Relaxed structures: Al2WO6

Films of Al2WO6 with (11-20) faces were cut to different thicknesses. Each has the bulk's composition, and bare surfaces. Indices refer to the conventional cell of the ordered crystal (P-31m). The in-plane lattice was held at the bulk's, and all atoms relaxed.

The (11-20) surface of Al2WO6 (P-31m), 4.8 Å film, relaxed in HSE06 (VASP):
18
Lattice="4.2707 0 0 0 8.2257 0 0 0 16.9938" pbc="T T F"
O 1.346 2.741 6.428
O 1.346 5.485 6.428
O 0.533 0 6.486
Al 0.361 1.494 7.278
W 2.12 4.113 7.338
Al 0.361 6.732 7.278
O 3.449 2.741 7.913
O 3.449 5.485 7.913
O 2.96 0 8.155
O 1.31 4.113 8.839
O 0.822 1.372 9.081
O 0.822 6.853 9.081
W 2.15 0 9.656
Al 3.91 2.619 9.716
Al 3.91 5.607 9.716
O 3.738 4.113 10.508
O 2.924 1.372 10.566
O 2.924 6.854 10.566

The (11-20) surface of Al2WO6 (P-31m), 4.8 Å film, relaxed in PBEsol (VASP):
18
Lattice="4.2791 0 0 0 8.2585 0 0 0 16.9938" pbc="T T F"
O 0.579 0 6.45
O 1.312 2.76 6.442
O 1.312 5.499 6.442
Al 0.331 1.48 7.278
Al 0.331 6.778 7.278
W 2.095 4.129 7.365
O 3.429 2.748 7.922
O 3.429 5.51 7.922
O 3.022 0 8.109
O 1.257 4.129 8.885
O 0.85 1.381 9.072
O 0.85 6.877 9.072
W 2.184 0 9.629
Al 3.948 2.649 9.715
Al 3.948 5.609 9.715
O 3.7 4.129 10.544
O 2.967 1.369 10.552
O 2.967 6.889 10.552

The (11-20) surface of Al2WO6 (P-31m), 4.8 Å film, relaxed in r2SCAN (VASP):
18
Lattice="4.2792 0 0 0 8.2417 0 0 0 16.9938" pbc="T T F"
O 1.328 2.745 6.432
O 1.328 5.497 6.432
O 0.55 0 6.478
Al 0.346 1.49 7.278
W 2.112 4.121 7.346
Al 0.346 6.752 7.278
O 3.443 2.74 7.921
O 3.443 5.502 7.921
O 2.99 0 8.134
O 1.289 4.121 8.86
O 0.836 1.381 9.073
O 0.836 6.861 9.073
W 2.167 0 9.648
Al 3.934 2.631 9.716
Al 3.934 5.611 9.716
O 3.729 4.121 10.516
O 2.952 1.376 10.562
O 2.952 6.865 10.562

The (11-20) surface of Al2WO6 (P-31m), 7.2 Å film, relaxed in HSE06 (VASP):
27
Lattice="4.2707 0 0 0 8.2257 0 0 0 19.3778" pbc="T T F"
O 0.546 0 6.291
O 1.265 2.783 6.547
O 1.265 5.443 6.547
Al 0.178 1.369 7.259
Al 0.178 6.857 7.259
W 2.026 4.113 7.467
O 3.397 2.755 7.98
O 3.397 5.47 7.98
O 3.193 0 8.162
O 1.051 1.386 8.889
O 1.051 6.84 8.889
O 1.059 4.113 9.001
W 2.135 0 9.689
Al 0 2.648 9.689
Al 0 5.578 9.689
O 3.211 4.113 10.376
O 3.219 1.386 10.489
O 3.219 6.84 10.489
O 1.077 0 11.216
O 0.874 2.755 11.398
O 0.874 5.47 11.398
W 2.244 4.113 11.911
Al 4.093 1.369 12.119
Al 4.093 6.857 12.119
O 3.006 2.783 12.83
O 3.006 5.443 12.83
O 3.725 0 13.087

The (11-20) surface of Al2WO6 (P-31m), 7.2 Å film, relaxed in PBEsol (VASP):
27
Lattice="4.2791 0 0 0 8.2585 0 0 0 19.3778" pbc="T T F"
O 0.568 0 6.267
O 1.243 2.791 6.546
O 1.243 5.468 6.546
Al 0.173 1.367 7.25
Al 0.173 6.892 7.25
W 2.033 4.129 7.462
O 3.392 2.761 7.983
O 3.392 5.497 7.983
O 3.209 0 8.144
O 1.054 1.39 8.887
O 1.054 6.869 8.887
O 1.058 4.129 9.006
W 2.14 0 9.689
Al 0 2.66 9.689
Al 0 5.599 9.689
O 3.221 4.129 10.372
O 3.225 1.39 10.491
O 3.225 6.869 10.491
O 1.07 0 11.234
O 0.887 2.761 11.395
O 0.887 5.497 11.395
W 2.247 4.129 11.915
Al 4.106 1.367 12.128
Al 4.106 6.892 12.128
O 3.036 2.791 12.832
O 3.036 5.468 12.832
O 3.711 0 13.111

The (11-20) surface of Al2WO6 (P-31m), 7.2 Å film, relaxed in r2SCAN (VASP):
27
Lattice="4.2792 0 0 0 8.2417 0 0 0 19.3778" pbc="T T F"
O 0.566 0 6.29
O 1.248 2.782 6.546
O 1.248 5.46 6.546
Al 0.173 1.367 7.257
Al 0.173 6.874 7.257
W 2.029 4.121 7.463
O 3.397 2.754 7.986
O 3.397 5.488 7.986
O 3.207 0 8.147
O 1.05 1.391 8.888
O 1.05 6.85 8.888
O 1.055 4.121 9.008
W 2.14 0 9.689
Al 0 2.657 9.689
Al 0 5.584 9.689
O 3.224 4.121 10.37
O 3.229 1.391 10.489
O 3.229 6.85 10.489
O 1.073 0 11.231
O 0.883 2.754 11.392
O 0.883 5.488 11.392
W 2.25 4.121 11.915
Al 4.106 1.367 12.12
Al 4.106 6.874 12.12
O 3.031 2.782 12.831
O 3.031 5.46 12.831
O 3.713 0 13.088

The (11-20) surface of Al2WO6 (P-31m), 9.5 Å film, relaxed in HSE06 (VASP):
36
Lattice="4.2707 0 0 0 8.2257 0 0 0 21.7618" pbc="T T F"
O 0.538 0 6.347
O 1.357 2.781 6.467
O 1.357 5.445 6.467
Al 0.334 1.446 7.229
Al 0.334 6.78 7.229
W 2.105 4.113 7.425
O 3.454 2.745 7.915
O 3.454 5.481 7.915
O 3.108 0 8.205
O 1.027 1.381 8.922
O 1.115 4.113 8.898
O 1.027 6.845 8.922
W 2.187 0 9.695
Al 4.226 2.698 9.676
Al 4.226 5.528 9.676
O 3.284 4.113 10.371
O 3.233 1.365 10.519
O 3.233 6.861 10.519
O 1.038 2.748 11.243
O 1.038 5.478 11.243
O 0.987 0 11.391
Al 0.045 1.415 12.085
W 2.083 4.113 12.067
Al 0.045 6.811 12.085
O 3.244 2.732 12.84
O 3.244 5.494 12.84
O 3.156 0 12.864
O 1.163 4.113 13.557
O 0.816 1.368 13.847
O 0.816 6.858 13.847
W 2.166 0 14.337
Al 3.937 2.667 14.533
Al 3.937 5.558 14.533
O 2.913 1.332 15.294
O 2.913 6.894 15.294
O 3.732 4.113 15.415

The (11-20) surface of Al2WO6 (P-31m), 9.5 Å film, relaxed in PBEsol (VASP):
36
Lattice="4.2791 0 0 0 8.2585 0 0 0 21.7618" pbc="T T F"
O 0.563 0 6.307
O 1.3 2.787 6.485
O 1.3 5.471 6.485
Al 0.272 1.418 7.238
Al 0.272 6.841 7.238
W 2.077 4.129 7.423
O 3.425 2.749 7.932
O 3.425 5.509 7.932
O 3.162 0 8.179
O 1.036 1.384 8.92
O 1.087 4.129 8.919
O 1.036 6.875 8.92
W 2.183 0 9.69
Al 4.227 2.712 9.675
Al 4.227 5.546 9.675
O 3.268 4.129 10.392
O 3.244 1.369 10.518
O 3.244 6.89 10.518
O 1.035 2.761 11.244
O 1.035 5.498 11.244
O 1.011 0 11.37
Al 0.052 1.417 12.087
W 2.096 4.129 12.072
Al 0.052 6.842 12.087
O 3.192 0 12.843
O 3.243 2.746 12.842
O 3.243 5.513 12.842
O 1.117 4.129 13.583
O 0.854 1.38 13.83
O 0.854 6.878 13.83
W 2.202 0 14.339
Al 4.007 2.712 14.524
Al 4.007 5.547 14.524
O 2.979 1.342 15.277
O 2.979 6.916 15.277
O 3.716 4.129 15.455

The (11-20) surface of Al2WO6 (P-31m), 9.5 Å film, relaxed in r2SCAN (VASP):
36
Lattice="4.2792 0 0 0 8.2417 0 0 0 21.7618" pbc="T T F"
O 0.555 0 6.334
O 1.318 2.78 6.482
O 1.318 5.462 6.482
Al 0.291 1.429 7.238
Al 0.291 6.813 7.238
W 2.086 4.121 7.427
O 3.438 2.742 7.932
O 3.438 5.499 7.932
O 3.145 0 8.186
O 1.031 1.385 8.919
O 1.092 4.121 8.917
O 1.031 6.856 8.919
W 2.187 0 9.691
Al 4.233 2.707 9.678
Al 4.233 5.534 9.678
O 3.279 4.121 10.381
O 3.246 1.371 10.518
O 3.246 6.871 10.518
O 1.033 2.75 11.244
O 1.033 5.492 11.244
O 1 0 11.381
Al 0.046 1.414 12.084
W 2.092 4.121 12.071
Al 0.046 6.828 12.084
O 3.187 0 12.845
O 3.248 2.736 12.843
O 3.248 5.506 12.843
O 1.134 4.121 13.576
O 0.841 1.379 13.83
O 0.841 6.863 13.83
W 2.193 0 14.335
Al 3.988 2.692 14.524
Al 3.988 5.549 14.524
O 2.961 1.341 15.28
O 2.961 6.901 15.28
O 3.724 4.121 15.427
